Relaxed structures from a DFT study of these cases:
- HfCl4 adsorbed on a full inhibitor layer of butylamine (bound by BuNH2 → C4H10N* + ½ H2; 6.1 per nm²) on bare Cu(111)
- the reaction HfCl4 → HfCl3* + Cl* at a full inhibitor layer of butylamine (bound by BuNH2 → C4H10N* + ½ H2; 6.1 per nm²) on bare Cu(111)
- the reaction [C4H10N]* + HfCl4 → Cl* + [C4H10N]HfCl3 at a full inhibitor layer of butylamine (bound by BuNH2 → C4H10N* + ½ H2; 6.1 per nm²) on bare Cu(111)
- HfCl4 adsorbed on a full inhibitor layer of butylamine (bound by BuNH2 → C4H10N* + ½ H2; 6.1 per nm²), less one molecule per cell, on bare Cu(111)
- the reaction [C4H10N]* + HfCl4 → Cl* + [C4H10N]HfCl3 at a full inhibitor layer of butylamine (bound by BuNH2 → C4H10N* + ½ H2; 6.1 per nm²), less one molecule per cell, on bare Cu(111)

They can include metastable forms and reference structures, such as a clean host or a free molecule. Learned potentials proposed many of the starting structures, and made any amorphous part.

A slab (C28ClCu108H70N7), relaxed in r2SCAN+rVV10 with the first 54 atoms held:
214
Lattice="13.0813 0 0 -6.5407 11.3288 0 0 0 32.5" pbc="T T F"
Cu 2.907 0 6
Cu 7.267 0 6
Cu 11.628 0 6
Cu 0.727 1.259 6
Cu 5.087 1.259 6
Cu 9.448 1.259 6
Cu -1.454 2.518 6
Cu 2.907 2.518 6
Cu 7.267 2.518 6
Cu 0.727 3.776 6
Cu 5.087 3.776 6
Cu 9.448 3.776 6
Cu -1.454 5.035 6
Cu 2.907 5.035 6
Cu 7.267 5.035 6
Cu -3.634 6.294 6
Cu 0.727 6.294 6
Cu 5.087 6.294 6
Cu -1.454 7.553 6
Cu 2.907 7.553 6
Cu 7.267 7.553 6
Cu -3.634 8.811 6
Cu 0.727 8.811 6
Cu 5.087 8.811 6
Cu -5.814 10.07 6
Cu -1.453 10.07 6
Cu 2.907 10.07 6
Cu 1.454 0 8.056
Cu 5.814 0 8.056
Cu 10.174 0 8.056
Cu -0.727 1.259 8.056
Cu 3.634 1.259 8.056
Cu 7.994 1.259 8.056
Cu 1.454 2.518 8.056
Cu 5.814 2.518 8.056
Cu 10.174 2.518 8.056
Cu -0.727 3.776 8.056
Cu 3.634 3.776 8.056
Cu 7.994 3.776 8.056
Cu -2.907 5.035 8.056
Cu 1.454 5.035 8.056
Cu 5.814 5.035 8.056
Cu -0.727 6.294 8.056
Cu 3.634 6.294 8.056
Cu 7.994 6.294 8.056
Cu -2.907 7.553 8.056
Cu 1.454 7.553 8.056
Cu 5.814 7.553 8.056
Cu -5.087 8.811 8.056
Cu -0.727 8.811 8.056
Cu 3.634 8.811 8.056
Cu -2.907 10.07 8.056
Cu 1.454 10.07 8.056
Cu 5.814 10.07 8.056
Cu 4.33 0.014 10.12
Cu 13.063 0.015 10.098
Cu 2.162 1.238 10.076
Cu 6.528 1.229 10.081
Cu 10.894 1.245 10.081
Cu 4.388 2.501 10.114
Cu 8.745 2.51 10.097
Cu 2.148 3.789 10.119
Cu 6.513 3.789 10.116
Cu -0.004 5.028 10.105
Cu 4.345 5.006 10.079
Cu 8.715 5.008 10.076
Cu -2.149 6.27 10.123
Cu 2.199 6.264 10.115
Cu 6.57 6.274 10.118
Cu -0.033 7.552 10.116
Cu 4.359 7.559 10.078
Cu 8.695 7.566 10.116
Cu -2.195 8.782 10.078
Cu 2.177 8.804 10.065
Cu 6.523 8.784 10.08
Cu 4.373 10.047 10.147
Cu -4.334 10.052 10.115
Cu 0.008 10.071 10.078
Cu 2.155 11.327 10.147
Cu 0.007 2.508 10.151
Cu 10.892 3.778 10.155
Cu 2.899 2.513 11.994
Cu 7.259 2.496 11.994
Cu 5.075 6.293 11.994
Cu 9.452 6.281 11.996
Cu 7.256 10.049 11.993
Cu -1.445 10.055 11.994
Cu 11.604 2.473 12.099
Cu 0.772 6.365 12.08
Cu 2.913 7.583 12.108
Cu 0.753 8.828 12.108
Cu 2.893 10.043 12.121
Cu 2.931 0.012 12.225
Cu 9.426 1.242 12.154
Cu 0.742 1.262 12.22
Cu 5.092 1.282 12.224
Cu 0.748 3.807 12.23
Cu 5.102 3.792 12.226
Cu 9.446 3.792 12.225
Cu -1.431 5.063 12.249
Cu 7.267 5.059 12.222
Cu 7.288 7.565 12.225
Cu -3.625 8.832 12.224
Cu 5.084 11.301 12.156
Cu 2.915 5.082 12.256
Cu -1.413 7.577 12.258
Cu 5.07 8.812 12.277
Cu 0.736 11.31 12.277
N 1.802 0.564 13.757
N 6.11 0.594 13.777
N 3.982 4.337 13.771
N -0.357 4.379 13.775
N 8.307 4.365 13.757
N -2.59 8.138 13.768
N 6.181 8.102 13.777
Cl 10.935 1.339 14.112
H 3.513 3.528 14.164
H -0.803 3.572 14.205
H 7.839 3.56 14.16
H -3.071 7.337 14.163
H 5.736 7.285 14.18
H -5.201 11.084 14.158
H -0.928 11.137 14.181
H -0.185 6.267 14.723
H 7.691 1.57 14.797
H 1.845 2.417 14.783
H 1.274 5.289 14.79
H 5.559 5.286 14.823
H 9.867 5.375 14.77
H -1.038 9.106 14.841
H -2.587 9.966 14.844
H 6.243 9.955 14.806
C 2.259 1.402 14.881
C 6.607 1.416 14.895
H 3.357 1.493 14.862
H 6.132 2.41 14.874
C 4.469 5.149 14.902
C 0.177 5.236 14.851
C 8.787 5.191 14.879
H 4.013 6.151 14.875
H 8.286 6.172 14.872
C 6.65 8.937 14.897
C -2.128 8.966 14.896
H 7.748 9.021 14.873
H 0.731 0.765 16.236
C 1.827 0.811 16.213
C 6.315 0.75 16.23
H 4.586 3.484 16.241
H 9.079 3.557 16.231
C 4.143 4.488 16.231
C 8.529 4.507 16.212
C -0.222 4.723 16.226
C -2.485 8.324 16.227
H 5.128 8.268 16.242
C 6.222 8.348 16.232
H 0.24 11.085 16.23
H 5.232 0.584 16.307
H 0.144 3.693 16.341
H 7.463 4.249 16.265
H 3.056 4.342 16.288
H -1.318 4.662 16.28
H -2.032 7.325 16.261
H 6.608 7.322 16.297
H -3.572 8.168 16.258
H -4.358 11.102 16.26
H 1.399 5.657 17.283
H -0.068 6.609 17.251
C 6.793 1.538 17.442
C 2.339 1.571 17.429
H 3.433 1.636 17.382
H 7.878 1.669 17.384
H 6.366 2.546 17.411
H 1.978 2.604 17.393
C 8.901 5.346 17.427
H 5.7 5.404 17.397
H -3.118 5.605 17.381
C 0.308 5.585 17.365
H 4.182 6.272 17.431
H 8.36 6.299 17.389
C -2.051 9.124 17.446
C 6.689 9.142 17.443
H -5.303 9.26 17.402
H -0.965 9.264 17.42
H -2.484 10.129 17.393
H 6.274 10.154 17.395
C 4.613 5.266 17.452
C 1.92 0.928 18.744
C 8.604 4.64 18.743
C -0.072 5.045 18.737
H 0.832 0.884 18.829
C 6.421 0.868 18.758
H 4.684 3.575 18.815
H 9.155 3.699 18.816
H 7.539 4.404 18.831
C 4.25 4.578 18.762
H -2.003 7.469 18.85
H 6.725 7.481 18.841
H -3.538 8.335 18.818
H 5.213 8.387 18.843
C -2.453 8.461 18.757
C 6.298 8.485 18.76
H -4.245 11.232 18.817
H 0.314 11.196 18.825
H 5.337 0.761 18.853
H 0.322 4.035 18.883
H 3.166 4.47 18.86
H -1.158 4.991 18.851
H 0.317 5.674 19.54
H 6.776 1.445 19.614
H 2.303 1.486 19.601
H 4.609 5.143 19.624
H 8.88 5.259 19.599
H -2.137 9.053 19.618
H 6.648 9.066 19.616

A molecule (C4Cl3H10HfN), relaxed in r2SCAN+rVV10:
19
C4Cl3H10HfN
C -0.192 1.07 2.637
C 0.601 1.191 1.343
C 0.088 0.254 0.257
C 0.87 0.375 -1.041
N 0.374 -0.56 -2.048
H -1.245 1.307 2.473
H -0.141 0.054 3.033
H 0.188 1.747 3.403
H 0.558 2.222 0.977
H 1.657 0.976 1.535
H -0.969 0.468 0.062
H 0.147 -0.781 0.619
H 0.793 1.402 -1.416
H 1.932 0.182 -0.845
H 0.868 -0.451 -2.929
Hf -1.011 -1.973 -2.01
Cl -0.448 -3.57 -0.408
Cl -3.084 -1.042 -1.495
Cl -0.985 -2.871 -4.146
